Relaxed structures from a DFT study of B on Si's site next to interstitial Cu in SiO2 (P3221)

They can include metastable forms and reference structures, such as a clean host or a free molecule. Learned potentials proposed many of the starting structures, and made any amorphous part.

A periodic cell (BCuO96Si47, charge +1, net moment 1 μB), relaxed in HSE06:
145
Lattice="-12.4556 4.3147 0 -2.4911 -12.9442 0 7.4733 4.3147 10.9336" pbc="T T T"
Si -6.205 -10.714 0.033
Si -3.656 -6.357 0.029
Si -1.231 -2.209 0.023
Si -11.139 -2.119 0.019
O -4.773 -10.442 0.716
O -7.208 -6.141 0.674
O -2.236 -6.064 0.727
O -9.724 -1.848 0.728
O -4.768 -1.735 0.7
O -12.26 2.53 0.651
O -7.27 2.587 0.697
O -2.322 -11.299 0.818
O -12.231 -6.075 0.817
O -9.76 1.89 0.986
O -9.715 -6.811 1.123
O -4.716 -6.832 1.144
O -12.224 -2.541 1.134
O -7.223 -2.531 1.117
O -2.326 -2.49 1.121
O -4.795 1.848 1.152
Si -3.641 -10.943 1.745
Si -6.161 -6.583 1.813
Si -1.175 -6.533 1.847
Si -8.639 -2.279 1.838
Si -3.751 -2.221 1.844
Si -11.134 2.093 1.773
Si -6.229 2.129 1.841
Si -11.106 -6.562 1.881
O -6.637 -7.954 2.51
O -4.229 -3.589 2.524
O -1.594 0.626 2.458
O -11.609 0.74 2.494
O -11.593 -7.932 2.565
O -1.69 -7.854 2.6
O -9.087 -3.644 2.566
O -6.7 0.766 2.558
O -3.374 -9.801 2.836
O -6.074 -5.42 2.927
O -1.016 -5.351 2.926
O -8.511 -1.106 2.936
O -3.55 -1.073 2.946
O 1.423 -1.042 2.856
O -10.964 -5.423 3.006
O -6.086 3.293 2.957
Si -5.127 -4.335 3.639
Si -0.077 -4.262 3.637
Si -2.561 0.012 3.613
Si -10.084 4.318 3.638
Si -7.58 -8.59 3.652
Si -2.604 -8.641 3.662
Si -10.041 -4.294 3.689
Si -7.589 -0.004 3.66
O -3.458 1.186 4.238
O -10.99 -3.165 4.334
O -1.016 -3.159 4.33
O 1.416 1.099 4.33
O -3.637 -7.644 4.411
O -8.422 -7.426 4.384
O -6.055 -3.263 4.398
O -8.56 1.046 4.403
O -4.145 -5.066 4.684
O -6.628 -0.718 4.747
O -1.666 -9.327 4.778
O 0.851 -4.962 4.756
O -1.677 -0.671 4.77
O -9.196 3.577 4.754
O -4.17 3.644 4.768
O -9.143 -4.947 4.862
Si -3.66 2.264 5.416
Si -3.705 -6.404 5.459
Si -8.626 -6.317 5.531
Si 1.298 -6.34 5.458
Si -6.168 -2.077 5.484
Si -1.195 -2.039 5.479
Si -8.686 2.235 5.482
Si 1.286 2.238 5.466
O -2.253 -6.166 6.108
O -9.759 -1.783 6.226
O -4.76 -1.847 6.218
O 0.222 -1.767 6.196
O -7.25 2.528 6.15
O -2.267 2.534 6.174
O 2.723 2.47 6.158
O -7.267 -5.988 6.342
O -4.755 1.711 6.463
O 0.233 -6.832 6.56
O -7.263 -2.512 6.596
O -2.269 -2.545 6.569
O 2.717 -2.516 6.622
O 0.219 1.779 6.582
O -7.226 6.085 6.594
O -4.754 -6.697 6.659
Si -6.136 2.052 7.212
Si -1.204 -6.595 7.251
Si -3.683 -2.335 7.324
Si 1.284 -2.253 7.308
Si -8.662 -2.203 7.307
Si 3.788 2.004 7.263
Si -1.205 2.052 7.289
Si -6.139 -6.412 7.414
O -1.656 -7.969 7.96
O -4.138 -3.704 8.023
O 0.789 -3.626 7.986
O -6.634 0.728 7.979
O -1.71 0.691 7.983
O 3.321 0.661 8.004
O 3.357 -7.88 8.116
O -4.113 5.196 8.178
O -5.901 3.239 8.274
O -1.09 -5.432 8.362
O 3.962 -5.388 8.438
O -3.54 -1.166 8.433
O 1.421 -1.111 8.439
O -1.069 3.215 8.4
O 3.918 3.194 8.368
O -5.989 -5.208 8.546
Si 2.319 -8.655 9.085
Si -0.139 -4.354 9.084
B -4.84 -4.298 9.064
Si -7.536 0.035 9.112
Si -2.602 -0.044 9.107
Si 2.371 -0.011 9.127
Si -5.039 4.283 9.122
Si -0.123 4.324 9.086
Cu -7.279 -4.348 9.784
O -1.058 -3.281 9.85
O -5.819 -3.234 9.776
O 1.458 1.122 9.811
O -1.029 5.468 9.759
O 3.992 -3.211 9.864
O -3.549 1.025 9.853
O -6.097 5.241 9.899
O 1.433 -7.669 9.958
O 0.832 -5.103 10.137
O -4.106 -4.927 10.079
O 5.933 3.5 10.069
O -6.551 -0.689 10.177
O -1.625 -0.728 10.191
O 3.312 -0.694 10.243
O -4.123 3.558 10.219
O 0.791 3.633 10.221
Si -1.179 6.67 10.827
Si -1.168 -2.084 10.923
Si -6.06 -2.035 10.885
Si 1.287 2.275 10.923

A periodic cell (BCuO96Si47), relaxed in HSE06:
145
Lattice="-12.4556 4.3147 0 -2.4911 -12.9442 0 7.4733 4.3147 10.9336" pbc="T T T"
Si -6.213 -10.679 0.048
Si -8.655 -6.379 0.002
Si -3.672 -6.388 0.02
Si -11.141 -2.053 0.003
Si -1.265 -2.13 0.006
O -4.749 -10.476 0.686
O -12.195 -6.105 0.738
O -7.219 -6.115 0.685
O -2.256 -6.081 0.718
O -9.731 -1.792 0.732
O -4.793 -1.718 0.719
O -12.332 2.52 0.736
O -7.296 2.535 0.746
O -2.244 -11.225 0.969
O -9.804 1.862 1.003
O -9.698 -6.835 1.145
O -4.739 -6.834 1.143
O -2.362 -2.562 1.078
O -12.221 -2.511 1.108
O -7.248 -2.536 1.101
O -4.784 1.887 1.191
Si -3.624 -10.931 1.754
Si -11.123 -6.576 1.845
Si -6.178 -6.581 1.823
Si -1.179 -6.551 1.822
Si -8.654 -2.26 1.834
Si -3.75 -2.238 1.829
Si -11.178 2.078 1.79
Si -6.23 2.118 1.875
O -6.677 -7.945 2.517
O -1.654 -7.91 2.536
O -4.261 -3.593 2.516
O 0.831 -3.602 2.521
O -1.61 0.655 2.488
O -11.617 -7.934 2.553
O -9.123 -3.623 2.551
O -6.65 0.742 2.604
O -3.457 -9.768 2.86
O -1.049 -5.386 2.926
O -8.495 -1.103 2.944
O -3.523 -1.097 2.935
O 1.424 -1.08 2.9
O -10.979 -5.429 2.973
O -6.074 -5.435 2.953
O -6.111 3.287 2.989
Si -2.586 -8.647 3.622
Si -0.115 -4.287 3.636
Si -2.565 0.003 3.618
Si -10.087 4.307 3.637
Si -7.594 -8.6 3.673
Si -10.057 -4.311 3.671
Si -5.132 -4.334 3.652
Si -7.573 -0.014 3.689
O -3.556 -7.582 4.347
O -11.013 -3.2 4.342
O -1.06 -3.189 4.336
O -3.498 1.131 4.281
O 1.412 1.077 4.346
O -8.435 -7.46 4.44
O -6.066 -3.269 4.409
O -8.538 1.054 4.412
O -1.654 -9.338 4.741
O -4.13 -5.037 4.697
O -9.128 -4.965 4.819
O 0.802 -4.994 4.758
O -6.647 -0.741 4.796
O -1.665 -0.681 4.765
O -9.17 3.589 4.752
O -4.152 3.618 4.752
Si -3.665 -6.39 5.436
Si -3.667 2.244 5.431
Si 1.282 -6.361 5.455
Si -6.194 -2.11 5.523
Si -1.21 -2.055 5.476
Si -8.672 2.247 5.486
Si 1.299 2.241 5.455
Si -8.605 -6.304 5.55
O -2.234 -6.126 6.126
O 2.742 2.474 6.135
O -9.763 -1.763 6.178
O 0.22 -1.803 6.177
O -7.245 2.541 6.174
O -2.261 2.5 6.168
O -7.223 -5.983 6.315
O -4.795 -1.883 6.269
O -4.758 1.738 6.506
O -4.733 -6.804 6.566
O 0.235 -6.848 6.578
O -7.309 -2.567 6.603
O -2.281 -2.523 6.578
O 2.722 -2.504 6.617
O 0.239 1.813 6.591
O -7.208 6.16 6.643
Si -1.195 -6.576 7.272
Si 1.285 -2.251 7.298
Si -8.713 -2.225 7.297
Si 3.783 2.037 7.279
Si -6.145 2.067 7.253
Si -1.191 2.062 7.292
Si -6.073 -6.435 7.376
Si -3.685 -2.327 7.367
O -1.677 -7.942 7.974
O 0.816 -3.618 8.005
O -6.652 0.738 8.005
O -1.652 0.699 8.012
O 3.323 0.671 7.991
O 3.201 -7.88 8.056
O -4.057 -3.676 8.114
O -4.093 5.158 8.103
O -5.924 3.255 8.318
O -1.051 -5.423 8.388
O 3.926 -5.388 8.401
O -3.537 -1.096 8.411
O 1.405 -1.084 8.407
O -1.084 3.239 8.39
O 3.824 3.211 8.399
O -5.825 -5.269 8.463
Si 2.226 -8.625 9.118
B -4.856 -4.287 9.115
Si -0.125 -4.322 9.108
Si -7.546 -0.011 9.115
Si -2.598 -0.005 9.115
Si 2.375 -0.011 9.11
Si -5.045 4.343 9.106
Si -0.142 4.341 9.095
Cu -7.428 -4.481 9.411
O -5.828 -3.291 9.755
O -1.055 -3.226 9.826
O -3.527 1.11 9.82
O 1.473 1.114 9.822
O -6.076 5.363 9.825
O -1.048 5.467 9.786
O 1.316 -7.585 9.912
O 3.976 -3.268 9.888
O -4.097 -4.916 10.147
O -6.57 -0.771 10.142
O 0.823 -5.024 10.212
O -1.668 -0.699 10.237
O 3.307 -0.736 10.206
O -4.145 3.63 10.234
O 0.777 3.625 10.212
O 5.753 3.575 10.169
Si -6.065 -2.132 10.854
Si 1.279 2.276 10.922
Si -1.213 6.667 10.863

A periodic cell (BCuO96Si47, charge +1, net moment 1 μB), relaxed in DD-r2SCAN (41.7% exact exchange):
145
Lattice="-12.2604 4.2471 0 -2.4521 -12.7414 0 7.3562 4.2471 10.7833" pbc="T T T"
Si -6.111 -10.517 0.025
Si -3.59 -6.229 0.032
Si -1.224 -2.169 0.038
Si -10.95 -2.056 0.014
O -7.055 -6.053 0.622
O -4.634 -1.72 0.64
O -12.038 2.493 0.6
O -7.113 2.542 0.648
O -4.663 -10.277 0.656
O -2.155 -5.966 0.68
O -9.517 -1.824 0.672
O -2.26 -11.163 0.787
O -12.003 -5.971 0.788
O -9.569 1.855 1.005
O -9.52 -6.713 1.141
O -7.055 -2.492 1.143
O -4.601 -6.721 1.17
O -11.981 -2.5 1.155
O -2.242 -2.482 1.183
O -4.68 1.812 1.172
Si -3.578 -10.808 1.699
Si -10.957 2.031 1.743
Si -6.061 -6.509 1.787
Si -1.142 -6.456 1.819
Si -8.489 -2.273 1.811
Si -3.692 -2.221 1.827
Si -6.125 2.068 1.814
Si -10.921 -6.49 1.86
O -6.56 -7.88 2.436
O -1.61 0.563 2.367
O -11.466 0.68 2.413
O -11.436 -7.861 2.487
O -1.683 -7.786 2.509
O -8.971 -3.637 2.491
O -4.214 -3.581 2.454
O -6.62 0.703 2.481
O -3.327 -9.71 2.821
O -6.026 -5.386 2.928
O -1.031 -5.32 2.934
O -8.406 -1.139 2.936
O -3.54 -1.099 2.947
O 1.369 -1.077 2.855
O -10.813 -5.391 3.012
O -6.023 3.196 2.952
Si -7.492 -8.462 3.601
Si -2.584 -8.52 3.602
Si -5.094 -4.277 3.596
Si -9.909 -4.234 3.64
Si -0.104 -4.203 3.588
Si -7.5 -0.01 3.61
Si -2.555 0.006 3.553
Si -9.954 4.241 3.587
O -3.425 1.203 4.138
O -10.844 -3.086 4.239
O -1.025 -3.079 4.241
O 1.367 1.115 4.225
O -3.605 -7.502 4.308
O -8.318 -7.275 4.283
O -6.002 -3.179 4.313
O -8.457 1.068 4.298
O -1.655 -9.148 4.741
O -4.115 -4.96 4.657
O 0.825 -4.849 4.722
O -6.551 -0.668 4.724
O -1.666 -0.622 4.722
O -9.077 3.561 4.732
O -4.13 3.619 4.739
O -9.02 -4.83 4.833
Si -3.586 2.245 5.339
Si -3.64 -6.298 5.382
Si 1.291 -6.226 5.384
Si -6.06 -2.024 5.417
Si -1.157 -1.981 5.4
Si -8.537 2.217 5.407
Si 1.283 2.217 5.385
Si -8.472 -6.197 5.453
O -2.176 -6.081 5.979
O 2.734 2.42 6.027
O -7.087 2.482 6.024
O -2.177 2.491 6.045
O -9.558 -1.77 6.109
O -4.632 -1.818 6.09
O 0.276 -1.73 6.063
O -7.094 -5.885 6.204
O -4.627 1.674 6.412
O 0.273 -6.728 6.509
O -2.176 -2.491 6.521
O 0.268 1.743 6.526
O -7.058 5.985 6.543
O -4.633 -6.615 6.604
O -7.095 -2.467 6.563
O 2.725 -2.486 6.571
Si -1.179 -6.518 7.148
Si -6.027 1.984 7.111
Si -3.608 -2.319 7.223
Si -8.513 -2.198 7.221
Si 1.277 -2.242 7.203
Si 3.746 1.941 7.158
Si -1.169 1.992 7.185
Si -6.027 -6.323 7.316
O -1.654 -7.89 7.816
O 0.745 -3.612 7.825
O -1.702 0.631 7.829
O -6.565 0.659 7.822
O -4.083 -3.692 7.867
O 3.247 0.602 7.855
O 3.305 -7.81 7.993
O -4.088 5.083 8.023
O -5.836 3.126 8.212
O -1.108 -5.388 8.278
O -1.075 3.116 8.321
O 3.829 3.099 8.282
O 3.863 -5.349 8.376
O -3.514 -1.186 8.359
O 1.374 -1.139 8.36
O -5.919 -5.154 8.46
Si -0.179 -4.277 8.949
B -4.793 -4.224 8.93
Si 2.246 -8.527 8.967
Si -7.453 0.036 8.988
Si -2.592 -0.038 8.979
Si 2.304 -0.013 9
Si -4.997 4.216 9.001
Si -0.149 4.251 8.961
O -5.735 -3.131 9.584
O 1.401 1.142 9.631
O -1.044 5.415 9.584
Cu -7.188 -4.245 9.716
O -1.083 -3.17 9.653
O 3.897 -3.111 9.688
O -3.525 1.066 9.664
O -6.051 5.193 9.73
O 1.364 -7.494 9.761
O 0.773 -4.962 10.043
O -4.068 -4.806 9.977
O 5.788 3.481 10
O -1.634 -0.661 10.1
O -6.476 -0.629 10.081
O 3.232 -0.634 10.147
O -4.084 3.558 10.128
O 0.756 3.616 10.12
Si -5.943 -1.979 10.717
Si -1.154 6.586 10.672
Si -1.145 -2.025 10.768
Si 1.282 2.259 10.769

A periodic cell (BCuO96Si47), relaxed in DD-r2SCAN (41.7% exact exchange):
145
Lattice="-12.2604 4.2471 0 -2.4521 -12.7414 0 7.3562 4.2471 10.7833" pbc="T T T"
Si -6.108 -10.483 0.041
Si -3.599 -6.262 0.017
Si -1.23 -2.055 0.007
Si -10.947 -1.995 0.002
O -4.628 -10.318 0.618
O -7.057 -6.022 0.636
O -11.959 -6.011 0.694
O -2.165 -5.988 0.661
O -9.518 -1.765 0.676
O -4.645 -1.71 0.652
O -12.075 2.511 0.659
O -7.122 2.483 0.697
O -2.165 -11.078 0.983
O -9.595 1.818 1.033
O -11.971 -2.469 1.136
O -7.07 -2.489 1.133
O -2.246 -2.516 1.131
O -9.497 -6.737 1.157
O -4.615 -6.721 1.166
O -4.652 1.851 1.216
Si -3.559 -10.794 1.718
Si -10.932 -6.504 1.815
Si -6.067 -6.499 1.797
Si -1.144 -6.476 1.792
Si -8.497 -2.247 1.808
Si -3.667 -2.231 1.805
Si -10.995 2.027 1.75
Si -6.109 2.056 1.851
O -6.588 -7.86 2.449
O -1.645 -7.841 2.446
O -4.212 -3.584 2.44
O 0.765 -3.583 2.425
O -1.627 0.6 2.41
O -11.452 -7.861 2.476
O -8.997 -3.609 2.477
O -6.553 0.68 2.536
O -3.431 -9.662 2.844
O -6.007 -5.387 2.947
O -1.069 -5.353 2.927
O -8.387 -1.127 2.944
O -3.514 -1.119 2.938
O 1.379 -1.116 2.899
O -10.822 -5.394 2.966
O -6.032 3.195 2.982
Si -7.495 -8.464 3.624
Si -2.572 -8.518 3.557
Si -5.079 -4.264 3.599
Si -9.923 -4.247 3.615
Si -0.151 -4.22 3.575
Si -7.478 -0.014 3.641
Si -2.563 0.001 3.568
Si -9.954 4.234 3.583
O -3.52 -7.419 4.23
O -10.874 -3.119 4.234
O -1.077 -3.106 4.241
O -3.475 1.149 4.194
O 1.36 1.1 4.231
O -8.324 -7.302 4.341
O -5.998 -3.17 4.306
O -8.426 1.087 4.304
O -1.659 -9.155 4.707
O -4.096 -4.917 4.675
O 0.771 -4.875 4.71
O -1.664 -0.631 4.729
O -9.051 3.582 4.731
O -4.104 3.603 4.728
O -9.007 -4.842 4.79
O -6.573 -0.686 4.782
Si -3.596 -6.274 5.352
Si 1.265 -6.242 5.363
Si -1.178 -2 5.399
Si -8.521 2.238 5.41
Si -3.592 2.233 5.363
Si 1.288 2.222 5.368
Si -8.457 -6.18 5.474
Si -6.085 -2.057 5.452
O -2.157 -6.032 6.003
O 0.267 -1.774 6.046
O -9.57 -1.747 6.043
O 2.744 2.429 5.995
O -2.168 2.463 6.043
O -7.082 2.501 6.053
O -7.063 -5.879 6.2
O -4.675 -1.859 6.154
O -4.611 -6.724 6.499
O 0.273 -6.738 6.515
O -2.193 -2.481 6.53
O -4.629 1.72 6.469
O 0.287 1.769 6.531
O -7.155 -2.536 6.554
O 2.729 -2.472 6.56
O -7.053 6.066 6.588
Si -1.167 -6.497 7.169
Si -8.576 -2.209 7.189
Si 1.279 -2.243 7.191
Si -6.038 2.009 7.162
Si -1.153 1.998 7.19
Si 3.73 1.983 7.167
Si -5.959 -6.371 7.275
Si -3.611 -2.322 7.273
O -1.669 -7.863 7.825
O 0.78 -3.61 7.846
O 3.243 0.622 7.841
O 3.139 -7.802 7.923
O -1.652 0.637 7.857
O -6.572 0.672 7.851
O -4.061 5.018 7.937
O -4.008 -3.681 7.961
O -1.062 -5.381 8.31
O 3.82 -5.339 8.314
O -3.506 -1.131 8.349
O 1.361 -1.115 8.325
O -1.077 3.134 8.315
O 3.719 3.132 8.296
O -5.874 3.153 8.266
O -5.742 -5.254 8.396
Si 2.14 -8.495 8.997
Si -0.154 -4.25 8.977
B -4.797 -4.238 8.995
Si -7.461 -0.016 8.987
Si -2.585 -0.006 8.992
Si 2.309 -0.013 8.981
Si -4.999 4.274 8.987
Si -0.156 4.265 8.969
Cu -7.379 -4.27 9.054
O -5.744 -3.211 9.574
O -1.066 -3.121 9.637
O -3.497 1.136 9.643
O 1.413 1.129 9.644
O -1.053 5.409 9.612
O 1.248 -7.408 9.717
O 3.884 -3.174 9.709
O -6.003 5.333 9.654
O -6.504 -0.739 10.037
O 0.777 -4.889 10.116
O -4.041 -4.803 10.053
O 3.235 -0.676 10.103
O -1.661 -0.637 10.141
O -4.101 3.62 10.136
O 0.759 3.609 10.11
O 5.609 3.559 10.067
Si -5.956 -2.094 10.699
Si -1.174 6.572 10.717
Si -1.149 -2.006 10.781
Si 1.283 2.258 10.77

A periodic cell (BCuO96Si47, charge +1, net moment 1 μB), relaxed in r2SCAN:
145
Lattice="-12.2978 4.2601 0 -2.4596 -12.7802 0 7.3787 4.2601 10.8319" pbc="T T T"
Si -6.12 -10.531 0.023
Si -3.603 -6.246 0.026
Si -1.22 -2.158 0.037
Si -10.976 -2.041 0.012
O -4.643 -10.293 0.628
O -7.049 -6.06 0.611
O -2.137 -5.987 0.644
O -4.627 -1.717 0.623
O -12.05 2.487 0.598
O -7.098 2.555 0.629
O -9.518 -1.808 0.651
O -2.233 -11.213 0.823
O -12.005 -5.967 0.759
O -9.563 1.848 1.049
O -4.589 -6.758 1.199
O -9.52 -6.749 1.17
O -11.988 -2.512 1.181
O -7.053 -2.521 1.169
O -2.225 -2.492 1.21
O -4.657 1.812 1.203
Si -3.588 -10.852 1.71
Si -6.072 -6.542 1.802
Si -1.143 -6.489 1.817
Si -8.511 -2.29 1.818
Si -3.7 -2.239 1.834
Si -10.982 2.016 1.764
Si -6.129 2.061 1.824
Si -10.949 -6.521 1.865
O -6.585 -7.934 2.434
O -4.226 -3.626 2.438
O -1.635 0.539 2.355
O -11.495 0.637 2.413
O -11.488 -7.915 2.461
O -1.689 -7.846 2.484
O -9.018 -3.674 2.476
O -6.633 0.67 2.467
O -3.362 -9.762 2.864
O 1.35 -1.11 2.905
O -10.875 -5.431 3.048
O -6.058 -5.426 2.971
O -1.073 -5.355 2.961
O -8.448 -1.164 2.974
O -3.581 -1.122 2.987
O -6.062 3.184 2.991
Si -7.529 -8.49 3.625
Si -2.596 -8.546 3.616
Si -5.115 -4.29 3.614
Si -0.13 -4.221 3.602
Si -7.53 -0.011 3.626
Si -2.585 0.006 3.57
Si -9.995 4.251 3.603
Si -9.961 -4.247 3.654
O -3.468 1.223 4.137
O -10.911 -3.082 4.238
O -1.061 -3.067 4.226
O 1.355 1.137 4.223
O -3.627 -7.503 4.306
O -8.374 -7.283 4.285
O -6.038 -3.167 4.304
O -8.501 1.095 4.287
O -4.123 -4.938 4.708
O -1.655 -9.146 4.781
O 0.794 -4.843 4.773
O -6.571 -0.638 4.772
O -1.678 -0.59 4.763
O -9.094 3.608 4.773
O -4.151 3.657 4.795
O -9.059 -4.817 4.87
Si -3.637 -6.303 5.409
Si 1.295 -6.236 5.41
Si -6.072 -2.021 5.442
Si -1.153 -1.973 5.415
Si -8.551 2.238 5.427
Si 1.3 2.236 5.41
Si -3.593 2.259 5.369
Si -8.497 -6.202 5.477
O -2.15 -6.089 5.992
O 2.774 2.441 6.035
O -7.076 2.497 6.028
O -2.153 2.505 6.046
O -4.62 -1.821 6.101
O -9.556 -1.743 6.091
O 0.309 -1.728 6.053
O -7.088 -5.882 6.201
O -4.611 1.666 6.476
O 0.309 -6.763 6.576
O -7.095 -2.49 6.61
O -2.148 -2.502 6.57
O 2.763 -2.499 6.617
O 0.301 1.742 6.578
O -7.05 6.003 6.606
O -4.62 -6.649 6.653
Si -6.041 1.974 7.149
Si -1.17 -6.549 7.19
Si 1.288 -2.258 7.226
Si -8.544 -2.219 7.236
Si 3.763 1.935 7.198
Si -1.162 1.988 7.216
Si -6.043 -6.351 7.34
Si -3.603 -2.33 7.257
O -1.663 -7.941 7.839
O 0.744 -3.65 7.83
O -6.6 0.622 7.831
O -1.701 0.605 7.845
O -4.07 -3.727 7.897
O 3.251 0.566 7.863
O 3.266 -7.871 7.953
O -4.115 5.075 8.026
O -1.13 -5.42 8.345
O -5.884 3.109 8.284
O 3.846 -5.402 8.434
O -3.541 -1.199 8.419
O 1.349 -1.161 8.412
O -1.103 3.111 8.379
O 3.805 3.076 8.364
O -5.93 -5.177 8.509
Si 2.234 -8.551 8.998
Si -0.187 -4.282 8.989
B -4.79 -4.242 8.973
Si -7.502 0.027 9.023
Si -2.607 -0.03 9.023
Si 2.295 -0.017 9.036
Si -5.034 4.233 9.042
Si -0.164 4.264 9.007
O -5.755 -3.11 9.589
O 1.382 1.162 9.647
O -1.075 5.446 9.61
O -1.105 -3.149 9.669
O 3.868 -3.112 9.7
O -3.553 1.101 9.68
O -6.103 5.235 9.745
O 1.341 -7.489 9.775
Cu -7.209 -4.231 9.753
O 0.776 -4.933 10.117
O -4.078 -4.794 10.054
O 5.8 3.533 10.066
O -6.514 -0.603 10.15
O -1.646 -0.627 10.179
O 3.228 -0.615 10.212
O -4.104 3.61 10.198
O 0.747 3.651 10.194
Si -1.149 6.61 10.731
Si -5.957 -1.97 10.767
Si -1.141 -2.016 10.82
Si 1.288 2.27 10.818

A periodic cell (BCuO96Si47), relaxed in r2SCAN:
145
Lattice="-12.2978 4.2601 0 -2.4596 -12.7802 0 7.3787 4.2601 10.8319" pbc="T T T"
Si -6.105 -10.511 0.036
Si -8.518 -6.264 0.001
Si -3.608 -6.272 0.011
Si -1.231 -2.083 0.005
Si -10.977 -2 0
O -4.605 -10.335 0.602
O -7.047 -6.028 0.624
O -2.144 -6.004 0.63
O -4.64 -1.707 0.632
O -12.089 2.491 0.645
O -11.952 -5.996 0.664
O -9.523 -1.765 0.652
O -7.106 2.512 0.661
O -2.125 -11.094 1.039
O -9.585 1.823 1.063
O -9.494 -6.764 1.189
O -4.598 -6.756 1.193
O -11.983 -2.495 1.164
O -7.068 -2.515 1.155
O -2.237 -2.532 1.16
O -4.633 1.845 1.234
Si -3.559 -10.827 1.739
Si -10.958 -6.525 1.82
Si -6.073 -6.531 1.81
Si -1.145 -6.507 1.797
Si -8.52 -2.269 1.813
Si -3.682 -2.246 1.815
Si -11.011 2.012 1.766
Si -6.116 2.054 1.846
O -11.502 -7.906 2.449
O -6.606 -7.915 2.443
O -1.667 -7.888 2.438
O -4.229 -3.623 2.431
O -11.51 0.626 2.425
O -1.629 0.573 2.395
O -9.035 -3.651 2.464
O -6.582 0.656 2.506
O -3.476 -9.704 2.9
O 1.357 -1.133 2.931
O -10.885 -5.425 3.004
O -6.039 -5.427 2.99
O -1.096 -5.381 2.952
O -8.437 -1.149 2.974
O -3.551 -1.134 2.971
O -6.068 3.185 3.009
Si -7.532 -8.49 3.639
Si -2.599 -8.536 3.586
Si -9.972 -4.257 3.633
Si -5.106 -4.275 3.621
Si -0.161 -4.236 3.592
Si -7.514 -0.01 3.645
Si -2.581 0.006 3.578
Si -9.998 4.254 3.592
O -3.56 -7.418 4.245
O -10.93 -3.104 4.234
O -1.099 -3.088 4.224
O 1.344 1.128 4.226
O -3.503 1.182 4.176
O -8.381 -7.305 4.329
O -6.044 -3.155 4.296
O -8.479 1.113 4.285
O -4.111 -4.893 4.73
O -1.667 -9.147 4.756
O 0.756 -4.861 4.766
O -9.047 -4.828 4.833
O -6.593 -0.65 4.813
O -1.678 -0.6 4.771
O -9.08 3.627 4.765
O -4.132 3.644 4.782
Si -3.604 -6.273 5.392
Si 1.281 -6.246 5.396
Si -1.173 -1.993 5.415
Si -3.6 2.249 5.383
Si 1.298 2.244 5.394
Si -8.542 2.257 5.423
Si -8.484 -6.19 5.495
Si -6.097 -2.043 5.469
O -2.135 -6.038 6.015
O 0.297 -1.765 6.043
O -9.561 -1.724 6.04
O -7.076 2.514 6.045
O -2.151 2.482 6.047
O 2.777 2.451 6.007
O -4.654 -1.846 6.141
O -7.064 -5.884 6.197
O -4.617 1.694 6.51
O 0.309 -6.767 6.576
O -4.603 -6.734 6.571
O -7.143 -2.543 6.602
O -2.167 -2.501 6.574
O 2.763 -2.486 6.603
O 0.312 1.765 6.58
O -7.054 6.066 6.636
Si -1.16 -6.528 7.206
Si 1.289 -2.261 7.216
Si -8.594 -2.238 7.217
Si -6.053 1.988 7.181
Si -1.153 1.995 7.22
Si 3.745 1.969 7.201
Si -5.988 -6.381 7.317
Si -3.614 -2.336 7.291
O -1.674 -7.918 7.839
O 0.774 -3.652 7.848
O -6.613 0.63 7.845
O 3.244 0.581 7.845
O 3.108 -7.868 7.877
O -1.661 0.611 7.869
O -4.027 -3.719 7.961
O -4.093 5.023 7.958
O -5.91 3.124 8.317
O -1.087 -5.418 8.377
O 3.805 -5.397 8.388
O -3.536 -1.155 8.403
O 1.34 -1.145 8.386
O -1.106 3.128 8.372
O 3.71 3.097 8.373
O -5.797 -5.262 8.466
Si 2.149 -8.527 9.011
Si -0.159 -4.267 9.016
B -4.816 -4.246 9.02
Si -7.51 -0.02 9.02
Si -2.601 -0.011 9.031
Si 2.299 -0.016 9.018
Si -5.033 4.272 9.023
Si -0.171 4.279 9.009
Cu -7.373 -4.297 9.414
O -5.776 -3.176 9.59
O -1.08 5.448 9.627
O 1.254 -7.429 9.746
O 3.86 -3.158 9.711
O -1.08 -3.119 9.666
O -3.532 1.148 9.664
O 1.39 1.152 9.655
O -6.072 5.327 9.683
O -4.061 -4.783 10.109
O -6.534 -0.688 10.115
O 5.648 3.581 10.114
O 0.795 -4.882 10.172
O -1.665 -0.615 10.204
O 3.234 -0.645 10.176
O -4.12 3.649 10.199
O 0.748 3.649 10.181
Si -5.965 -2.061 10.753
Si 1.287 2.272 10.814
Si -1.167 6.61 10.758
